Relaxed structures from a DFT study of H2 adsorbed on bare bixbyite In2O3(111)

They can include metastable forms and reference structures, such as a clean host or a free molecule. Learned potentials proposed many of the starting structures, and made any amorphous part.

A slab (H2In48O72), relaxed in r2SCAN+rVV10 with the first 40 atoms held:
122
Lattice="14.3236 0 0 -7.1618 12.4046 0 0 0 25" pbc="T T F"
O -0.072 6.263 5
O 1.769 9.211 5
O -1.705 9.331 5
O 3.417 6.011 5.369
O -3.668 6.436 5.37
O 0.243 12.359 5.369
O 10.505 0.03 5.508
O 8.788 2.981 5.468
O 1.933 3.287 5.507
O 5.347 3.3 5.468
O 7.343 6.12 5.468
O 9.039 9.083 5.508
In -0.003 8.268 5.784
In 6.966 1.944 5.857
In 9.152 5.06 5.857
In 5.36 5.396 5.857
In -1.804 5.543 5.966
In 3.259 8.071 5.965
In -1.462 11.191 5.966
In 10.611 2.016 6.104
In 3.6 2.203 6.105
In 1.517 5.307 6.093
In 7.268 8.181 6.105
In -3.327 8.433 6.094
In 1.802 11.065 6.093
In 0.326 2.225 6.333
In -5.4 11.005 6.333
In 5.066 11.575 6.333
O 1.904 0.682 6.372
O 12.775 1.308 6.37
O 6.798 10.41 6.373
O 5.116 0.781 6.595
O 11.085 4.04 6.595
O 5.277 7.579 6.595
O -0.346 4.232 6.854
O 3.665 9.989 6.854
O -3.326 10.585 6.854
O 1.596 7.308 7.069
O -1.633 7.364 7.07
O 0.03 10.133 7.069
O 7.217 2.198 7.959
O 5.453 5.051 7.959
O 8.807 5.152 7.958
O 10.517 1.814 8.234
O 3.47 2.386 8.235
O 7.49 8.201 8.234
O 1.929 4.867 8.371
O -3.915 8.296 8.37
O 1.976 11.643 8.368
O 0.308 1.988 8.468
O -5.597 11.138 8.468
O 5.281 11.679 8.467
In 2.045 0.824 8.83
In 5.347 1.29 8.755
In 12.581 1.359 8.831
In 10.528 3.987 8.755
In 5.602 7.123 8.754
In 6.85 10.217 8.827
In -0.003 4.134 8.975
In 7.159 4.134 8.973
In -3.583 10.336 8.974
In 3.578 10.335 8.972
In 1.736 6.909 9.119
In -2.05 7.443 9.119
In 0.306 10.455 9.118
In 8.716 1.143 9.191
In 3.79 4.281 9.194
In 8.971 6.977 9.192
O -0.314 6.28 9.482
O 1.875 8.994 9.484
O -1.569 9.533 9.482
O -1.935 3.4 9.579
O 5.18 9.027 9.575
O -3.252 12.376 9.579
O 6.828 0.065 9.713
O 10.848 5.882 9.713
O 3.801 6.454 9.714
O 5.511 3.115 9.989
O 8.865 3.217 9.988
O 7.101 6.069 9.988
O 1.627 0.902 10.879
O 12.721 0.957 10.881
O 7.126 10.54 10.877
O 0.34 4.035 11.095
O -3.84 10.087 11.095
O 3.495 10.683 11.087
O 9.039 0.689 11.349
O 3.233 4.227 11.354
O 9.202 7.486 11.352
In -0.331 6.042 11.617
O 1.543 6.962 11.581
O -1.909 7.585 11.579
In 2.091 9.104 11.62
In -1.766 9.667 11.616
O 0.358 10.264 11.581
In 7.05 0.086 11.842
In 10.719 6.064 11.843
In 3.706 6.253 11.844
In 5.356 9.605 11.846
In -1.524 2.959 11.856
In -3.841 12.239 11.855
In 11.053 0.194 11.981
In 1.797 2.724 11.982
In 8.619 9.48 11.981
In 8.958 2.871 12.089
In 5.165 3.208 12.09
In 7.353 6.323 12.089
In 7.157 12.402 12.164
O -1.939 4.979 12.44
O 3.814 8.239 12.443
O -1.884 11.59 12.441
O 6.974 2.147 12.48
O 8.972 4.967 12.479
O 5.53 5.288 12.479
O 3.661 1.832 12.579
O 10.899 2.255 12.58
O 6.913 8.313 12.577
O 0.065 2.003 12.948
O -5.464 11.34 12.948
O 5.383 11.457 12.95
H 3.102 11.025 14.172
H 2.364 11.158 14.163

A slab (H2In48O72), relaxed in r2SCAN+rVV10 with the first 40 atoms held:
122
Lattice="14.3236 0 0 -7.1618 12.4046 0 0 0 25" pbc="T T F"
O -0.072 6.263 5
O 1.769 9.211 5
O -1.705 9.331 5
O 3.417 6.011 5.369
O -3.668 6.436 5.37
O 0.243 12.359 5.369
O 10.505 0.03 5.508
O 8.788 2.981 5.468
O 1.933 3.287 5.507
O 5.347 3.3 5.468
O 7.343 6.12 5.468
O 9.039 9.083 5.508
In -0.003 8.268 5.784
In 6.966 1.944 5.857
In 9.152 5.06 5.857
In 5.36 5.396 5.857
In -1.804 5.543 5.966
In 3.259 8.071 5.965
In -1.462 11.191 5.966
In 10.611 2.016 6.104
In 3.6 2.203 6.105
In 1.517 5.307 6.093
In 7.268 8.181 6.105
In -3.327 8.433 6.094
In 1.802 11.065 6.093
In 0.326 2.225 6.333
In -5.4 11.005 6.333
In 5.066 11.575 6.333
O 1.904 0.682 6.372
O 12.775 1.308 6.37
O 6.798 10.41 6.373
O 5.116 0.781 6.595
O 11.085 4.04 6.595
O 5.277 7.579 6.595
O -0.346 4.232 6.854
O 3.665 9.989 6.854
O -3.326 10.585 6.854
O 1.596 7.308 7.069
O -1.633 7.364 7.07
O 0.03 10.133 7.069
O 7.217 2.198 7.959
O 5.453 5.051 7.959
O 8.807 5.152 7.958
O 10.517 1.814 8.234
O 3.47 2.386 8.235
O 7.49 8.201 8.234
O 1.93 4.867 8.371
O -3.915 8.296 8.37
O 1.976 11.643 8.368
O 0.308 1.988 8.468
O -5.597 11.138 8.468
O 5.281 11.679 8.467
In 2.045 0.824 8.83
In 5.347 1.29 8.755
In 12.581 1.359 8.831
In 10.528 3.987 8.755
In 5.602 7.123 8.754
In 6.851 10.217 8.827
In -0.003 4.134 8.975
In 7.159 4.133 8.973
In -3.583 10.336 8.974
In 3.578 10.335 8.972
In 1.736 6.909 9.119
In -2.05 7.443 9.119
In 0.306 10.455 9.118
In 8.716 1.143 9.191
In 3.79 4.281 9.194
In 8.971 6.977 9.192
O -0.314 6.28 9.482
O 1.874 8.994 9.484
O -1.569 9.533 9.481
O -1.935 3.4 9.579
O 5.181 9.027 9.575
O -3.252 12.376 9.579
O 6.828 0.065 9.713
O 10.848 5.881 9.713
O 3.801 6.454 9.714
O 5.511 3.115 9.989
O 8.865 3.217 9.988
O 7.101 6.069 9.988
O 1.627 0.902 10.879
O 12.721 0.957 10.881
O 7.126 10.54 10.877
O 0.34 4.035 11.096
O -3.84 10.087 11.095
O 3.495 10.683 11.087
O 9.039 0.689 11.349
O 3.233 4.227 11.354
O 9.202 7.486 11.352
In -0.33 6.042 11.617
O 1.543 6.962 11.582
O -1.91 7.585 11.579
In 2.091 9.104 11.62
In -1.766 9.667 11.616
O 0.358 10.264 11.58
In 7.05 0.086 11.842
In 10.719 6.064 11.843
In 3.706 6.253 11.844
In 5.356 9.605 11.846
In -1.524 2.959 11.856
In -3.841 12.239 11.855
In 11.054 0.194 11.981
In 1.797 2.724 11.982
In 8.619 9.48 11.981
In 8.958 2.871 12.089
In 5.165 3.208 12.09
In 7.353 6.323 12.089
In 7.156 12.402 12.164
O -1.939 4.979 12.44
O 3.815 8.239 12.442
O -1.884 11.59 12.441
O 6.974 2.147 12.48
O 8.972 4.967 12.479
O 5.53 5.288 12.479
O 3.661 1.832 12.579
O 10.899 2.254 12.58
O 6.913 8.313 12.577
O 0.065 2.003 12.948
O -5.464 11.34 12.948
O 5.383 11.457 12.95
H 3.078 10.945 14.154
H 2.34 11.073 14.154

A slab (H2In48O72), relaxed in r2SCAN+rVV10 with the first 40 atoms held:
122
Lattice="14.3236 0 0 -7.1618 12.4046 0 0 0 25" pbc="T T F"
O -0.072 6.263 5
O 1.769 9.211 5
O -1.705 9.331 5
O 3.417 6.011 5.369
O -3.668 6.436 5.37
O 0.243 12.359 5.369
O 10.505 0.03 5.508
O 8.788 2.981 5.468
O 1.933 3.287 5.507
O 5.347 3.3 5.468
O 7.343 6.12 5.468
O 9.039 9.083 5.508
In -0.003 8.268 5.784
In 6.966 1.944 5.857
In 9.152 5.06 5.857
In 5.36 5.396 5.857
In -1.804 5.543 5.966
In 3.259 8.071 5.965
In -1.462 11.191 5.966
In 10.611 2.016 6.104
In 3.6 2.203 6.105
In 1.517 5.307 6.093
In 7.268 8.181 6.105
In -3.327 8.433 6.094
In 1.802 11.065 6.093
In 0.326 2.225 6.333
In -5.4 11.005 6.333
In 5.066 11.575 6.333
O 1.904 0.682 6.372
O 12.775 1.308 6.37
O 6.798 10.41 6.373
O 5.116 0.781 6.595
O 11.085 4.04 6.595
O 5.277 7.579 6.595
O -0.346 4.232 6.854
O 3.665 9.989 6.854
O -3.326 10.585 6.854
O 1.596 7.308 7.069
O -1.633 7.364 7.07
O 0.03 10.133 7.069
O 7.218 2.198 7.958
O 5.454 5.051 7.959
O 8.807 5.153 7.959
O 10.516 1.813 8.233
O 3.471 2.385 8.235
O 7.49 8.202 8.235
O 1.931 4.867 8.368
O -3.914 8.296 8.371
O 1.978 11.643 8.37
O 0.309 1.987 8.467
O -5.597 11.139 8.468
O 5.28 11.679 8.468
In 2.045 0.825 8.831
In 5.348 1.29 8.755
In 12.581 1.359 8.828
In 10.527 3.987 8.754
In 5.603 7.125 8.755
In 6.851 10.217 8.83
In -0.002 4.134 8.972
In 7.16 4.134 8.973
In -3.583 10.336 8.975
In 3.578 10.336 8.974
In 1.737 6.908 9.118
In -2.049 7.442 9.12
In 0.307 10.455 9.118
In 8.716 1.143 9.192
In 3.792 4.281 9.191
In 8.972 6.978 9.194
O -0.313 6.28 9.484
O 1.876 8.993 9.481
O -1.569 9.533 9.482
O -1.937 3.4 9.576
O 5.18 9.029 9.578
O -3.252 12.377 9.579
O 6.829 0.065 9.713
O 10.848 5.882 9.714
O 3.802 6.455 9.712
O 5.513 3.115 9.988
O 8.865 3.216 9.988
O 7.102 6.07 9.989
O 1.628 0.906 10.881
O 12.724 0.96 10.878
O 7.127 10.541 10.879
O 0.34 4.032 11.087
O -3.839 10.088 11.096
O 3.492 10.683 11.095
O 3.237 4.228 11.349
O 9.042 0.689 11.353
O 9.204 7.487 11.354
In -0.326 6.037 11.62
O 1.546 6.959 11.58
O -1.906 7.583 11.581
In 2.091 9.097 11.616
In -1.766 9.666 11.617
O 0.359 10.262 11.579
In 7.052 0.086 11.843
In -1.524 2.96 11.847
In 10.722 6.065 11.844
In 3.709 6.252 11.842
In 5.356 9.608 11.855
In -3.839 12.241 11.856
In 11.06 0.196 11.981
In 1.8 2.731 11.981
In 8.62 9.482 11.982
In 8.959 2.872 12.089
In 5.167 3.208 12.089
In 7.355 6.324 12.09
In -0.002 0.002 12.165
O -1.936 4.978 12.443
O 3.815 8.237 12.441
O -1.883 11.59 12.441
O 6.975 2.147 12.479
O 8.974 4.968 12.479
O 5.532 5.287 12.48
O 3.662 1.834 12.58
O 10.902 2.257 12.577
O 6.915 8.314 12.579
O -5.462 11.343 12.948
O 5.389 11.463 12.948
O 0.067 2.011 12.951
H 1.293 4.867 14.126
H 0.807 4.295 14.15

A slab (H2In48O72), relaxed in r2SCAN+rVV10 with the first 40 atoms held:
122
Lattice="14.3236 0 0 -7.1618 12.4046 0 0 0 25" pbc="T T F"
O -0.072 6.263 5
O 1.769 9.211 5
O -1.705 9.331 5
O 3.417 6.011 5.369
O -3.668 6.436 5.37
O 0.243 12.359 5.369
O 10.505 0.03 5.508
O 8.788 2.981 5.468
O 1.933 3.287 5.507
O 5.347 3.3 5.468
O 7.343 6.12 5.468
O 9.039 9.083 5.508
In -0.003 8.268 5.784
In 6.966 1.944 5.857
In 9.152 5.06 5.857
In 5.36 5.396 5.857
In -1.804 5.543 5.966
In 3.259 8.071 5.965
In -1.462 11.191 5.966
In 10.611 2.016 6.104
In 3.6 2.203 6.105
In 1.517 5.307 6.093
In 7.268 8.181 6.105
In -3.327 8.433 6.094
In 1.802 11.065 6.093
In 0.326 2.225 6.333
In -5.4 11.005 6.333
In 5.066 11.575 6.333
O 1.904 0.682 6.372
O 12.775 1.308 6.37
O 6.798 10.41 6.373
O 5.116 0.781 6.595
O 11.085 4.04 6.595
O 5.277 7.579 6.595
O -0.346 4.232 6.854
O 3.665 9.989 6.854
O -3.326 10.585 6.854
O 1.596 7.308 7.069
O -1.633 7.364 7.07
O 0.03 10.133 7.069
O 7.218 2.197 7.959
O 5.453 5.051 7.959
O 8.806 5.153 7.958
O 10.517 1.814 8.233
O 3.472 2.385 8.235
O 7.489 8.202 8.235
O 1.93 4.866 8.37
O -3.915 8.296 8.37
O 1.977 11.643 8.369
O 0.309 1.987 8.468
O -5.598 11.138 8.468
O 5.28 11.68 8.468
In 2.046 0.824 8.829
In 5.349 1.288 8.756
In 12.581 1.36 8.83
In 10.528 3.988 8.754
In 5.602 7.124 8.755
In 6.849 10.217 8.829
In -0.002 4.133 8.975
In 7.159 4.134 8.972
In -3.584 10.336 8.974
In 3.577 10.336 8.974
In 1.737 6.907 9.118
In -2.05 7.443 9.119
In 0.306 10.456 9.118
In 8.717 1.143 9.192
In 3.791 4.279 9.193
In 8.97 6.978 9.192
O -0.314 6.279 9.481
O 1.874 8.993 9.481
O -1.569 9.533 9.481
O -1.935 3.401 9.578
O 5.178 9.029 9.578
O -3.252 12.375 9.577
O 6.83 0.064 9.717
O 10.848 5.882 9.713
O 3.801 6.453 9.714
O 5.514 3.114 9.989
O 8.865 3.22 9.987
O 7.1 6.07 9.988
O 1.629 0.902 10.879
O 12.722 0.96 10.88
O 7.125 10.54 10.878
O 0.342 4.035 11.095
O -3.841 10.086 11.094
O 3.49 10.682 11.095
O 9.045 0.693 11.344
O 3.236 4.225 11.353
O 9.201 7.486 11.352
In -0.331 6.041 11.615
O 1.544 6.957 11.578
O -1.909 7.585 11.578
In 2.09 9.095 11.614
In -1.767 9.667 11.615
O 0.359 10.259 11.586
In 10.719 6.065 11.843
In 3.709 6.25 11.843
In 7.059 0.082 11.851
In -1.522 2.96 11.856
In 5.354 9.607 11.854
In -3.839 12.239 11.854
In 11.058 0.197 11.981
In 1.8 2.724 11.982
In 8.618 9.481 11.981
In 8.96 2.872 12.086
In 5.169 3.205 12.09
In 7.353 6.323 12.089
In 14.321 -0.001 12.163
O -1.938 4.979 12.441
O 3.814 8.236 12.441
O -1.883 11.59 12.439
O 6.978 2.147 12.488
O 8.973 4.968 12.48
O 5.532 5.286 12.48
O 3.664 1.832 12.58
O 10.901 2.257 12.583
O 6.913 8.313 12.578
O 0.067 2.004 12.948
O -5.463 11.341 12.947
O 5.386 11.461 12.948
H 0.93 11.831 14.286
H 7.946 0.154 14.385
